Relaxed structures from a DFT study of interstitial Na at the C core of the basal 30° Shockley partial in SiC (P63mc)

They can include metastable forms and reference structures, such as a clean host or a free molecule. Learned potentials proposed many of the starting structures, and made any amorphous part.

The defect in the dipole's cell (C448NaSi448, net moment 1 μB), relaxed in r2SCAN:
897
Lattice="19.1785 -20.1684 -0.681 18.2296 20.1684 0.7312 0 0 12.3107" pbc="T T T"
Si 20.823 -2.199 0.134
C 15.438 -0.338 0.065
C 17.264 -17.957 0.193
Si 20.822 -17.329 0.195
C 20.9 -5.354 0.242
Si 19.11 -4.73 0.228
C 19.059 -2.835 0.159
C 24.433 -2.799 0.185
Si 15.513 -2.228 0.181
Si 26.209 -2.136 0.197
C 15.549 -15.435 0.286
C 20.88 -15.439 0.25
Si 19.107 -14.807 0.26
C 19.138 -12.913 0.291
C 24.5 -12.926 0.316
Si 15.583 -12.291 0.324
Si 20.922 -12.288 0.292
C 15.594 -10.408 0.323
C 20.931 -10.397 0.303
Si 17.37 -9.775 0.301
Si 22.713 -9.761 0.325
C 17.368 -7.884 0.282
C 22.707 -7.86 0.318
Si 15.589 -7.269 0.296
Si 20.92 -7.244 0.284
C 15.576 -5.386 0.266
Si 13.797 -4.776 0.3
Si 24.474 -4.695 0.278
C 13.774 -2.888 0.251
Si 10.267 -2.334 0.338
C 13.804 -12.905 0.363
C 10.256 -10.394 0.426
C 26.287 -10.402 0.387
Si 12.037 -9.781 0.373
C 12.035 -7.902 0.352
Si 10.252 -7.3 0.409
Si 26.285 -7.209 0.393
C 10.25 -5.438 0.407
C 26.281 -5.298 0.359
Si 28.069 -9.765 0.454
C 28.066 -7.853 0.479
Si 8.484 -4.791 0.492
Si 29.895 -4.697 0.544
C 8.491 -2.911 0.533
C 31.672 -5.35 0.598
C 29.939 -2.801 0.604
Si 4.975 -2.224 0.642
Si 8.678 0.212 0.624
C 3.203 -2.848 0.66
Si 31.752 -2.191 0.69
C 5.012 -0.329 0.724
C 31.878 -0.297 0.837
Si 3.286 0.315 0.765
Si 35.415 0.321 0.839
Si 30.141 0.345 0.91
C 3.408 2.206 0.873
Si 7.042 2.778 0.941
C 8.841 2.1 0.998
C 30.201 2.242 1.025
Si 33.735 2.846 0.962
C 7.088 4.682 1.002
Si 5.3 5.338 0.968
Si 7.11 7.862 1.044
Si 28.479 2.972 1.142
Si 10.701 5.3 1.128
Si 32.015 5.374 1.069
C 10.691 7.215 1.129
C 28.489 4.827 1.163
Si 26.709 5.42 1.24
C 26.707 7.297 1.231
Si 12.473 7.855 1.211
Si 28.487 7.903 1.172
C 12.465 9.755 1.219
Si 24.926 10.398 1.226
C 24.927 12.279 1.22
Si 12.472 12.925 1.25
C 25 2.253 1.315
C 12.502 4.687 1.261
C 23.183 4.753 1.323
Si 16.079 5.349 1.332
Si 21.405 5.373 1.344
C 16.053 7.246 1.288
C 21.384 7.265 1.311
Si 17.829 7.877 1.307
Si 23.154 7.897 1.284
C 17.818 9.766 1.294
C 23.149 9.776 1.265
Si 14.249 10.391 1.264
Si 19.597 10.399 1.293
C 14.253 12.292 1.283
C 19.602 12.292 1.299
Si 17.827 12.915 1.309
Si 23.156 12.906 1.267
C 17.85 14.805 1.34
C 23.167 14.787 1.295
Si 16.079 15.439 1.339
Si 21.404 15.429 1.334
Si 25.076 0.353 1.437
C 14.355 2.186 1.419
C 19.71 2.216 1.43
Si 12.536 2.791 1.351
Si 17.922 2.836 1.429
Si 23.225 2.866 1.372
C 17.867 4.726 1.362
C 16.128 17.334 1.401
Si 17.917 17.964 1.418
C 23.346 -0.297 1.527
Si 19.811 0.32 1.538
C 17.994 19.859 1.498
C 12.781 -0.386 1.584
C 18.062 -0.322 1.58
Si 14.51 0.291 1.564
C 19.924 -17.959 1.722
Si 18.161 -17.328 1.74
C 16.398 -2.848 1.731
C 21.733 -2.823 1.695
Si 18.154 -2.211 1.686
Si 23.504 -2.181 1.689
C 18.211 -15.439 1.794
Si 16.443 -14.805 1.824
Si 21.785 -14.811 1.798
C 21.815 -12.913 1.829
Si 18.25 -12.29 1.835
C 18.26 -10.402 1.84
Si 20.038 -9.768 1.839
C 14.703 -7.891 1.844
C 20.032 -7.872 1.825
Si 18.249 -7.254 1.815
C 18.229 -5.366 1.779
C 23.583 -5.334 1.82
Si 16.444 -4.742 1.79
Si 21.784 -4.718 1.775
C 27.207 -2.72 1.816
Si 12.858 -2.273 1.767
C 16.469 -12.913 1.855
Si 12.923 -12.276 1.913
Si 23.603 -12.292 1.852
C 12.928 -10.4 1.905
C 23.609 -10.395 1.87
Si 14.705 -9.777 1.865
Si 25.392 -9.757 1.915
C 25.388 -7.846 1.921
Si 12.924 -7.281 1.878
Si 23.598 -7.229 1.862
C 12.917 -5.407 1.857
Si 11.14 -4.798 1.914
Si 27.191 -4.653 1.904
C 11.128 -2.931 1.884
Si 9.364 -9.774 1.974
C 9.363 -7.899 1.96
Si 7.589 -7.276 2.019
Si 28.965 -7.222 2.035
C 7.593 -5.402 2.038
C 28.975 -5.317 2.052
Si 5.829 -4.757 2.099
Si 7.62 -2.271 2.092
Si 29.051 -2.159 2.144
C 7.631 -0.385 2.111
Si 32.58 -4.721 2.161
C 5.846 -2.871 2.152
C 32.63 -2.825 2.228
Si 2.344 -2.209 2.217
Si 5.926 0.293 2.248
Si 34.428 -2.201 2.267
C 2.414 -0.313 2.3
Si 0.661 0.319 2.32
Si 27.636 0.551 2.347
C 34.516 -0.306 2.367
Si 32.759 0.33 2.403
C 6.096 2.18 2.441
Si 4.326 2.828 2.429
C 29.274 -0.293 2.455
C 32.842 2.219 2.496
C 4.385 4.719 2.489
Si 9.78 2.731 2.604
Si 31.09 2.861 2.566
C 9.794 4.653 2.632
C 31.123 4.75 2.614
Si 7.999 5.312 2.563
C 8.007 7.225 2.589
C 27.62 2.369 2.705
Si 29.369 5.418 2.694
C 29.376 7.295 2.703
Si 9.791 7.854 2.656
C 9.786 9.759 2.682
Si 11.569 10.395 2.748
Si 25.852 2.919 2.825
C 25.827 4.792 2.798
Si 13.395 5.329 2.806
Si 24.055 5.398 2.845
C 13.375 7.232 2.766
C 24.043 7.282 2.821
Si 15.155 7.867 2.815
Si 20.494 7.885 2.847
Si 25.817 7.904 2.776
C 15.144 9.759 2.809
C 20.486 9.771 2.83
C 25.815 9.777 2.757
Si 16.926 10.395 2.83
Si 22.262 10.403 2.809
C 11.569 12.302 2.774
C 16.931 12.291 2.843
C 22.267 12.291 2.81
Si 15.152 12.916 2.832
Si 20.495 12.915 2.839
C 11.628 2.137 2.887
C 22.358 2.23 2.931
C 15.19 4.712 2.873
C 20.528 4.736 2.895
Si 18.747 5.361 2.893
C 18.721 7.255 2.852
C 15.177 14.808 2.863
C 20.515 14.801 2.87
Si 18.747 15.436 2.888
C 18.791 17.33 2.947
C 26.056 -0.246 2.99
Si 11.818 0.215 3.013
Si 22.449 0.336 3.047
C 17.04 2.205 2.978
Si 15.241 2.821 2.952
Si 20.579 2.848 2.954
C 10.162 -0.505 3.121
C 15.392 -0.334 3.138
C 20.703 -0.312 3.094
Si 17.146 0.309 3.096
C 19.053 -2.835 3.238
Si 20.818 -2.199 3.213
C 17.265 -17.957 3.27
Si 20.83 -17.333 3.273
C 20.884 -15.442 3.328
Si 19.11 -14.809 3.338
C 15.563 -5.375 3.343
C 20.898 -5.354 3.321
Si 19.107 -4.73 3.307
C 13.736 -2.861 3.329
C 24.45 -2.787 3.261
Si 15.488 -2.223 3.257
Si 26.237 -2.117 3.281
C 15.55 -15.434 3.363
C 13.805 -12.904 3.441
C 19.139 -12.914 3.369
C 24.496 -12.92 3.394
Si 15.584 -12.288 3.401
Si 20.923 -12.289 3.37
Si 26.284 -12.3 3.437
C 15.592 -10.404 3.401
C 20.931 -10.398 3.381
Si 17.368 -9.772 3.379
Si 22.713 -9.762 3.402
C 12.034 -7.891 3.429
C 17.362 -7.879 3.36
C 22.706 -7.861 3.396
Si 15.582 -7.261 3.373
Si 20.919 -7.244 3.362
C 26.283 -5.298 3.435
Si 13.78 -4.755 3.378
Si 24.48 -4.689 3.355
Si 10.224 -2.28 3.417
C 10.257 -10.389 3.504
C 26.286 -10.398 3.463
Si 12.036 -9.773 3.45
Si 28.07 -9.764 3.531
Si 10.255 -7.278 3.483
Si 26.285 -7.209 3.47
C 10.252 -5.405 3.48
C 28.067 -7.853 3.556
Si 8.479 -4.78 3.569
Si 29.893 -4.699 3.627
C 8.471 -2.908 3.609
Si 8.533 0.196 3.609
C 31.671 -5.35 3.676
C 3.219 -2.844 3.739
C 29.935 -2.803 3.694
Si 5.001 -2.224 3.72
Si 31.746 -2.187 3.775
C 5.083 -0.327 3.809
Si 3.326 0.311 3.848
C 31.858 -0.293 3.933
Si 35.418 0.321 3.917
Si 30.1 0.353 4.006
C 3.422 2.203 3.951
Si 7.025 2.803 4.014
Si 33.736 2.846 4.039
Si 5.293 5.347 4.044
C 8.791 2.148 4.057
C 30.203 2.24 4.109
C 7.077 4.7 4.079
Si 32.016 5.374 4.146
Si 28.474 2.929 4.229
C 28.485 4.803 4.244
Si 10.701 5.311 4.197
C 10.69 7.22 4.205
Si 28.487 7.907 4.249
C 12.497 4.689 4.341
Si 26.712 5.416 4.318
C 26.709 7.295 4.309
Si 12.474 7.858 4.288
C 12.465 9.757 4.297
C 23.15 9.777 4.343
Si 14.249 10.392 4.342
Si 24.927 10.402 4.303
C 24.929 12.283 4.298
Si 12.472 12.925 4.327
Si 23.159 12.909 4.345
C 24.999 2.262 4.389
Si 12.545 2.793 4.435
Si 23.226 2.867 4.447
C 17.865 4.725 4.439
C 23.182 4.755 4.399
Si 16.076 5.348 4.41
Si 21.406 5.374 4.42
C 16.052 7.245 4.365
C 21.384 7.266 4.388
Si 17.828 7.876 4.384
Si 23.154 7.898 4.361
C 17.817 9.765 4.372
Si 19.597 10.399 4.371
C 14.253 12.292 4.361
C 19.602 12.292 4.378
Si 17.827 12.915 4.387
C 17.851 14.805 4.418
C 23.174 14.792 4.375
Si 16.08 15.439 4.417
Si 21.41 15.431 4.412
Si 25.115 0.371 4.497
C 14.355 2.19 4.501
C 19.706 2.215 4.508
Si 17.918 2.835 4.507
C 16.13 17.334 4.478
Si 17.919 17.964 4.496
C 23.366 -0.289 4.586
Si 19.8 0.32 4.614
C 17.997 19.859 4.577
C 12.731 -0.343 4.74
C 18.045 -0.322 4.654
Si 14.478 0.295 4.658
C 19.928 -17.96 4.799
Si 18.163 -17.33 4.817
C 16.383 -2.843 4.807
C 21.737 -2.82 4.769
Si 18.144 -2.211 4.762
Si 23.508 -2.173 4.761
C 18.212 -15.44 4.872
Si 16.443 -14.806 4.902
Si 21.786 -14.812 4.877
C 16.469 -12.913 4.932
C 21.815 -12.914 4.907
Si 18.25 -12.29 4.912
Si 23.602 -12.29 4.931
C 18.259 -10.402 4.917
C 23.609 -10.393 4.948
Si 14.703 -9.773 4.942
Si 20.037 -9.767 4.916
C 14.698 -7.885 4.921
C 20.03 -7.871 4.902
Si 18.246 -7.252 4.893
Si 23.598 -7.229 4.938
C 12.906 -5.391 4.937
C 18.223 -5.364 4.856
C 23.584 -5.334 4.893
Si 16.437 -4.738 4.867
Si 21.786 -4.716 4.851
C 27.198 -2.731 4.897
Si 12.831 -2.238 4.868
Na 10.389 0.76 4.85
Si 12.923 -12.274 4.989
C 12.928 -10.396 4.982
Si 25.392 -9.756 4.993
C 9.366 -7.887 5.036
C 25.388 -7.845 4.999
Si 12.919 -7.27 4.956
Si 11.13 -4.773 5.003
Si 27.189 -4.657 4.983
C 11.095 -2.896 4.991
Si 9.366 -9.768 5.05
Si 7.59 -7.272 5.097
Si 28.965 -7.223 5.114
C 7.598 -5.398 5.12
C 28.973 -5.32 5.131
Si 5.837 -4.75 5.18
Si 32.582 -4.723 5.237
C 5.866 -2.859 5.239
Si 7.646 -2.252 5.189
Si 29.022 -2.147 5.223
C 32.635 -2.828 5.304
Si 2.352 -2.209 5.294
Si 34.431 -2.201 5.343
C 7.753 -0.352 5.277
C 2.43 -0.313 5.374
C 34.523 -0.306 5.441
Si 0.669 0.318 5.395
Si 5.995 0.295 5.365
C 29.16 -0.262 5.516
Si 32.771 0.331 5.471
C 6.11 2.186 5.527
Si 4.333 2.826 5.511
C 32.846 2.221 5.573
Si 31.094 2.864 5.64
C 4.387 4.719 5.568
Si 7.978 5.338 5.643
C 9.785 4.717 5.723
C 31.125 4.752 5.691
C 8.001 7.238 5.667
Si 9.791 7.857 5.736
C 27.591 2.373 5.778
Si 9.749 2.869 5.768
Si 29.37 5.421 5.763
C 13.374 7.233 5.845
C 29.377 7.297 5.776
C 9.786 9.76 5.761
C 25.817 9.781 5.834
Si 11.57 10.396 5.826
Si 25.838 2.93 5.899
C 25.822 4.799 5.877
Si 13.394 5.331 5.888
Si 24.052 5.402 5.922
C 18.722 7.256 5.929
C 24.042 7.286 5.898
Si 15.155 7.867 5.892
Si 20.495 7.885 5.924
Si 25.818 7.906 5.853
C 15.144 9.76 5.887
C 20.486 9.771 5.908
Si 16.926 10.395 5.908
Si 22.263 10.404 5.887
C 11.569 12.302 5.852
C 16.931 12.291 5.921
C 22.268 12.292 5.888
Si 15.153 12.916 5.909
Si 20.496 12.916 5.916
C 15.178 14.808 5.94
C 20.517 14.803 5.947
C 25.949 -0.284 6.046
C 11.651 2.184 6.011
C 22.362 2.23 6.007
Si 15.24 2.821 6.035
Si 20.581 2.847 6.03
C 15.189 4.712 5.953
C 20.529 4.736 5.971
Si 18.748 5.361 5.969
Si 18.749 15.437 5.966
C 18.796 17.331 6.024
Si 22.461 0.336 6.113
Si 27.59 0.555 6.141
C 17.038 2.205 6.059
C 15.384 -0.331 6.23
C 20.711 -0.312 6.164
Si 17.142 0.309 6.177
C 17.265 -17.957 6.347
C 19.055 -2.835 6.31
C 24.434 -2.8 6.34
Si 15.483 -2.223 6.339
Si 20.82 -2.2 6.286
Si 20.831 -17.333 6.351
C 15.55 -15.435 6.44
C 20.884 -15.442 6.406
Si 19.11 -14.809 6.415
C 19.139 -12.914 6.446
Si 20.923 -12.289 6.447
C 17.361 -7.879 6.437
Si 20.919 -7.244 6.439
C 15.56 -5.375 6.422
C 20.899 -5.353 6.396
Si 19.107 -4.73 6.382
Si 24.474 -4.695 6.433
C 13.728 -2.86 6.415
Si 26.209 -2.136 6.352
Si 11.962 0.239 6.394
C 13.805 -12.904 6.518
C 24.496 -12.92 6.472
Si 15.583 -12.288 6.478
Si 26.284 -12.299 6.521
C 15.592 -10.403 6.477
C 20.932 -10.397 6.458
C 26.286 -10.398 6.543
Si 12.036 -9.772 6.527
Si 17.368 -9.772 6.456
Si 22.713 -9.761 6.48
C 12.033 -7.889 6.507
C 22.707 -7.86 6.473
Si 15.581 -7.26 6.451
Si 26.285 -7.209 6.549
C 26.281 -5.298 6.515
Si 13.777 -4.754 6.458
C 10.257 -10.39 6.579
Si 28.07 -9.764 6.61
C 28.066 -7.853 6.635
Si 10.255 -7.275 6.564
C 10.254 -5.397 6.57
Si 10.246 -2.324 6.589
Si 8.479 -4.782 6.654
Si 29.894 -4.697 6.7
C 8.482 -2.904 6.71
C 10.292 -0.496 6.704
C 31.672 -5.349 6.753
C 3.223 -2.842 6.818
C 29.939 -2.801 6.759
Si 5.006 -2.22 6.801
Si 31.751 -2.191 6.845
C 5.093 -0.324 6.893
Si 3.332 0.311 6.925
Si 8.64 0.264 6.922
C 31.877 -0.297 6.992
Si 35.416 0.321 6.993
C 3.423 2.202 7.03
Si 30.14 0.345 7.065
Si 7.023 2.806 7.107
Si 33.736 2.845 7.117
Si 5.292 5.346 7.125
C 8.816 2.152 7.184
C 30.2 2.243 7.18
C 7.078 4.7 7.159
Si 32.015 5.374 7.224
Si 28.479 2.972 7.297
C 28.489 4.828 7.317
Si 10.705 5.325 7.306
C 10.691 7.228 7.29
Si 28.487 7.906 7.326
C 12.503 4.701 7.43
Si 26.709 5.421 7.395
C 16.053 7.247 7.442
C 26.708 7.299 7.386
Si 12.476 7.861 7.368
Si 23.154 7.898 7.439
C 12.466 9.759 7.375
C 17.818 9.766 7.449
C 23.15 9.777 7.42
Si 14.25 10.393 7.42
Si 19.597 10.4 7.448
Si 24.927 10.401 7.38
C 14.253 12.293 7.439
C 24.929 12.283 7.374
Si 12.472 12.925 7.405
Si 23.159 12.911 7.422
C 24.999 2.253 7.47
Si 12.54 2.809 7.539
Si 23.225 2.866 7.526
C 17.867 4.726 7.515
C 23.183 4.754 7.477
Si 16.08 5.351 7.487
Si 21.406 5.374 7.498
C 21.384 7.265 7.465
Si 17.829 7.877 7.462
C 19.603 12.293 7.454
Si 17.827 12.916 7.464
C 17.851 14.805 7.494
C 23.176 14.795 7.452
Si 16.08 15.439 7.494
Si 21.411 15.433 7.49
Si 25.075 0.353 7.591
C 14.355 2.188 7.589
C 19.71 2.216 7.583
Si 17.923 2.837 7.583
C 16.129 17.334 7.555
Si 17.919 17.964 7.572
C 18.062 -0.322 7.723
C 23.346 -0.297 7.68
Si 19.811 0.32 7.686
C 17.997 19.859 7.651
C 21.734 -2.823 7.848
Si 18.153 -2.212 7.835
Si 23.504 -2.181 7.843
Si 14.518 0.295 7.782
C 19.926 -17.959 7.875
Si 18.162 -17.329 7.894
C 18.212 -15.439 7.949
C 18.228 -5.366 7.932
Si 16.443 -4.743 7.942
Si 21.784 -4.718 7.929
C 16.395 -2.849 7.878
C 12.777 -0.386 7.932
Si 16.443 -14.806 7.978
Si 21.785 -14.812 7.955
C 16.469 -12.913 8.008
C 21.815 -12.914 7.985
Si 18.25 -12.29 7.989
Si 23.602 -12.29 8.009
C 18.26 -10.402 7.993
C 23.608 -10.394 8.026
Si 14.704 -9.775 8.02
Si 20.038 -9.768 7.993
C 14.699 -7.888 8
C 20.032 -7.872 7.979
Si 12.919 -7.276 8.035
Si 18.249 -7.254 7.97
Si 23.598 -7.229 8.017
C 12.908 -5.396 8.019
C 23.583 -5.334 7.974
C 27.207 -2.72 7.971
Si 12.858 -2.273 7.981
Si 12.923 -12.276 8.067
C 12.928 -10.399 8.058
Si 9.365 -9.773 8.125
Si 25.392 -9.756 8.073
C 9.363 -7.896 8.109
C 25.388 -7.846 8.077
Si 11.129 -4.789 8.109
Si 27.191 -4.653 8.06
C 11.108 -2.898 8.141
Si 7.589 -7.277 8.175
Si 28.965 -7.221 8.191
C 7.595 -5.402 8.2
C 28.975 -5.316 8.208
Si 5.835 -4.751 8.261
Si 32.58 -4.721 8.316
C 5.865 -2.859 8.323
Si 7.645 -2.257 8.288
Si 29.051 -2.158 8.3
C 32.629 -2.825 8.383
Si 2.347 -2.208 8.368
Si 34.428 -2.201 8.421
C 7.736 -0.359 8.417
C 2.42 -0.313 8.443
C 34.515 -0.306 8.52
Si 0.664 0.318 8.468
Si 5.98 0.294 8.459
Si 27.635 0.551 8.502
C 29.273 -0.293 8.61
Si 32.758 0.33 8.557
C 6.104 2.184 8.611
Si 4.329 2.826 8.591
C 4.386 4.718 8.647
C 32.842 2.219 8.651
Si 31.09 2.861 8.721
Si 7.996 5.316 8.724
C 8.007 7.227 8.745
Si 9.782 2.737 8.803
C 9.793 4.655 8.796
C 31.123 4.75 8.769
Si 29.369 5.419 8.848
Si 9.791 7.858 8.818
C 9.786 9.761 8.84
C 27.62 2.369 8.86
C 13.378 7.238 8.924
C 29.376 7.295 8.857
Si 25.818 7.905 8.931
C 25.815 9.778 8.912
Si 11.569 10.397 8.905
C 11.569 12.303 8.93
Si 25.852 2.919 8.979
C 15.196 4.716 9.029
C 20.529 4.737 9.049
C 25.827 4.791 8.952
Si 13.402 5.339 8.968
Si 18.748 5.362 9.047
Si 24.055 5.398 9
C 18.722 7.256 9.007
C 24.043 7.283 8.976
Si 15.157 7.87 8.971
Si 20.495 7.885 9.002
C 15.145 9.762 8.965
C 20.486 9.771 8.985
Si 16.926 10.396 8.986
Si 22.262 10.404 8.963
C 16.931 12.292 8.998
C 22.267 12.292 8.964
Si 15.152 12.917 8.987
Si 20.495 12.916 8.993
C 15.176 14.808 9.018
C 20.516 14.803 9.023
Si 18.748 15.436 9.042
C 26.055 -0.246 9.145
C 11.612 2.13 9.06
C 17.05 2.206 9.135
C 22.36 2.23 9.085
Si 15.252 2.827 9.114
Si 20.581 2.848 9.107
C 18.793 17.331 9.099
C 20.707 -0.311 9.244
Si 22.451 0.336 9.199
C 15.447 -0.34 9.301
Si 17.179 0.31 9.251
C 17.264 -17.956 9.423
Si 20.826 -17.331 9.429
C 19.057 -2.836 9.388
C 24.45 -2.786 9.416
Si 15.514 -2.231 9.415
Si 20.82 -2.199 9.365
Si 26.237 -2.116 9.436
C 15.55 -15.434 9.517
C 20.882 -15.441 9.484
Si 19.108 -14.808 9.493
C 19.138 -12.913 9.524
C 24.497 -12.922 9.55
Si 20.922 -12.289 9.525
C 20.931 -10.398 9.536
Si 17.37 -9.775 9.533
C 17.367 -7.883 9.514
Si 15.588 -7.269 9.529
Si 20.919 -7.245 9.517
C 15.574 -5.386 9.499
C 20.899 -5.354 9.475
Si 13.796 -4.776 9.539
Si 19.109 -4.731 9.46
Si 24.48 -4.689 9.511
C 13.771 -2.889 9.493
Si 11.802 0.241 9.46
C 13.805 -12.905 9.595
Si 15.584 -12.29 9.555
C 15.594 -10.407 9.553
C 26.287 -10.401 9.621
Si 12.037 -9.78 9.604
Si 22.713 -9.762 9.558
C 12.034 -7.901 9.585
C 22.706 -7.862 9.551
Si 10.252 -7.298 9.639
Si 26.285 -7.209 9.626
C 10.247 -5.433 9.647
C 26.283 -5.298 9.591
C 10.256 -10.392 9.657
Si 28.069 -9.764 9.688
C 28.066 -7.853 9.712
Si 8.478 -4.795 9.737
C 31.672 -5.349 9.831
Si 29.893 -4.699 9.782
C 8.477 -2.92 9.8
C 29.935 -2.802 9.849
Si 10.24 -2.333 9.751
C 3.211 -2.845 9.894
Si 4.988 -2.221 9.878
Si 31.747 -2.187 9.93
C 5.052 -0.326 9.962
Si 3.308 0.313 9.996
Si 8.583 0.256 10.023
C 31.858 -0.293 10.088
Si 35.416 0.322 10.068
C 3.414 2.204 10.107
Si 30.1 0.353 10.161
Si 7.028 2.802 10.187
Si 33.735 2.846 10.193
C 7.079 4.696 10.237
Si 5.295 5.345 10.203
C 10.222 -0.518 10.3
C 8.808 2.136 10.256
C 30.203 2.24 10.264
Si 32.016 5.374 10.301
Si 7.109 7.863 10.279
Si 28.473 2.928 10.384
C 28.485 4.803 10.399
Si 10.702 5.3 10.367
C 10.692 7.215 10.364
Si 12.474 7.858 10.446
Si 28.486 7.905 10.403
C 24.999 2.262 10.544
C 12.506 4.688 10.492
Si 26.711 5.415 10.473
C 16.054 7.247 10.521
C 21.384 7.265 10.543
C 26.708 7.294 10.463
Si 17.83 7.877 10.54
Si 23.154 7.897 10.516
C 12.465 9.757 10.453
C 17.818 9.766 10.527
C 23.149 9.776 10.497
Si 14.249 10.392 10.497
Si 19.597 10.4 10.525
Si 24.926 10.399 10.458
C 14.253 12.292 10.516
C 19.602 12.292 10.531
C 24.928 12.28 10.452
Si 12.472 12.925 10.483
Si 17.827 12.916 10.541
Si 23.158 12.908 10.499
C 23.171 14.791 10.528
Si 12.544 2.793 10.589
Si 23.226 2.867 10.602
C 17.869 4.727 10.594
C 23.182 4.754 10.554
Si 16.082 5.351 10.566
Si 21.405 5.374 10.576
C 17.85 14.805 10.571
Si 16.079 15.438 10.572
Si 21.407 15.431 10.567
C 16.128 17.333 10.632
Si 17.917 17.964 10.648
C 23.365 -0.288 10.742
Si 25.114 0.37 10.652
C 14.367 2.188 10.653
C 19.713 2.216 10.663
Si 17.926 2.837 10.663
C 17.994 19.859 10.724
C 18.07 -0.322 10.81
Si 14.556 0.291 10.815
Si 19.815 0.32 10.769
C 21.737 -2.82 10.924
Si 18.16 -2.212 10.917
Si 23.508 -2.173 10.916
C 12.866 -0.379 10.891
C 19.921 -17.958 10.953
Si 18.159 -17.328 10.972
C 18.21 -15.439 11.027
Si 21.784 -14.81 11.033
Si 18.251 -7.256 11.048
C 18.232 -5.368 11.011
C 23.584 -5.334 11.049
Si 16.449 -4.746 11.022
Si 21.786 -4.716 11.006
C 16.407 -2.852 10.96
Si 12.886 -2.279 11.029
Si 16.442 -14.806 11.057
C 16.468 -12.913 11.087
C 21.815 -12.913 11.063
Si 12.923 -12.277 11.144
Si 18.249 -12.29 11.067
Si 23.603 -12.293 11.087
C 12.929 -10.401 11.137
C 18.26 -10.403 11.072
C 23.609 -10.395 11.104
Si 14.708 -9.782 11.098
Si 20.038 -9.769 11.071
Si 25.392 -9.758 11.149
C 14.71 -7.901 11.077
C 20.033 -7.873 11.057
Si 12.932 -7.298 11.112
Si 23.598 -7.229 11.093
C 12.933 -5.434 11.093
Si 27.189 -4.656 11.138
C 27.198 -2.73 11.053
Si 9.364 -9.778 11.205
C 9.361 -7.903 11.191
C 25.388 -7.846 11.154
Si 11.159 -4.85 11.168
C 11.176 -3.021 11.168
Si 7.588 -7.281 11.254
Si 28.965 -7.223 11.269
C 7.589 -5.408 11.278
C 28.973 -5.32 11.286
Si 5.827 -4.757 11.337
Si 32.582 -4.723 11.393
C 5.84 -2.87 11.397
Si 7.604 -2.252 11.355
Si 2.339 -2.209 11.446
Si 29.022 -2.147 11.379
C 32.635 -2.827 11.459
Si 34.431 -2.201 11.498
C 7.61 -0.361 11.466
C 2.404 -0.313 11.52
Si 0.654 0.319 11.546
Si 5.918 0.298 11.53
C 34.524 -0.306 11.595
Si 32.771 0.331 11.626
C 29.161 -0.262 11.671
C 6.091 2.185 11.685
C 32.846 2.221 11.728
Si 4.323 2.831 11.668
C 4.383 4.721 11.724
Si 31.094 2.864 11.795
C 31.125 4.751 11.846
Si 8.002 5.308 11.799
C 8.008 7.222 11.822
C 27.591 2.373 11.933
Si 9.797 2.727 11.855
C 9.797 4.647 11.869
Si 29.37 5.42 11.918
C 29.376 7.296 11.931
Si 9.792 7.852 11.892
C 9.786 9.758 11.916
C 25.821 4.798 12.032
Si 13.398 5.329 12.041
C 13.376 7.231 11.999
Si 15.155 7.867 12.048
Si 25.816 7.903 12.008
C 15.144 9.76 12.042
C 25.814 9.776 11.989
Si 11.569 10.395 11.982
Si 22.262 10.402 12.041
C 11.569 12.302 12.007
C 22.266 12.29 12.042
C 10.253 -0.529 12.05
C 11.645 2.146 12.115
Si 25.837 2.929 12.055
C 15.194 4.714 12.106
C 20.53 4.736 12.128
Si 18.748 5.362 12.126
Si 24.051 5.401 12.078
C 18.722 7.256 12.086
C 24.041 7.284 12.054
Si 20.495 7.885 12.08
C 20.486 9.771 12.063
Si 16.926 10.395 12.063
C 16.931 12.291 12.076
Si 15.153 12.916 12.065
Si 20.494 12.914 12.071
C 15.178 14.807 12.095
C 20.513 14.801 12.101
Si 18.746 15.436 12.12
C 25.948 -0.284 12.201
C 17.046 2.206 12.212
C 22.364 2.23 12.163
Si 15.247 2.823 12.186
Si 20.583 2.848 12.187
C 18.787 17.33 12.177
C 20.715 -0.311 12.324
Si 11.886 0.249 12.327
Si 17.172 0.31 12.333
Si 22.463 0.336 12.271
Si 27.59 0.555 12.296
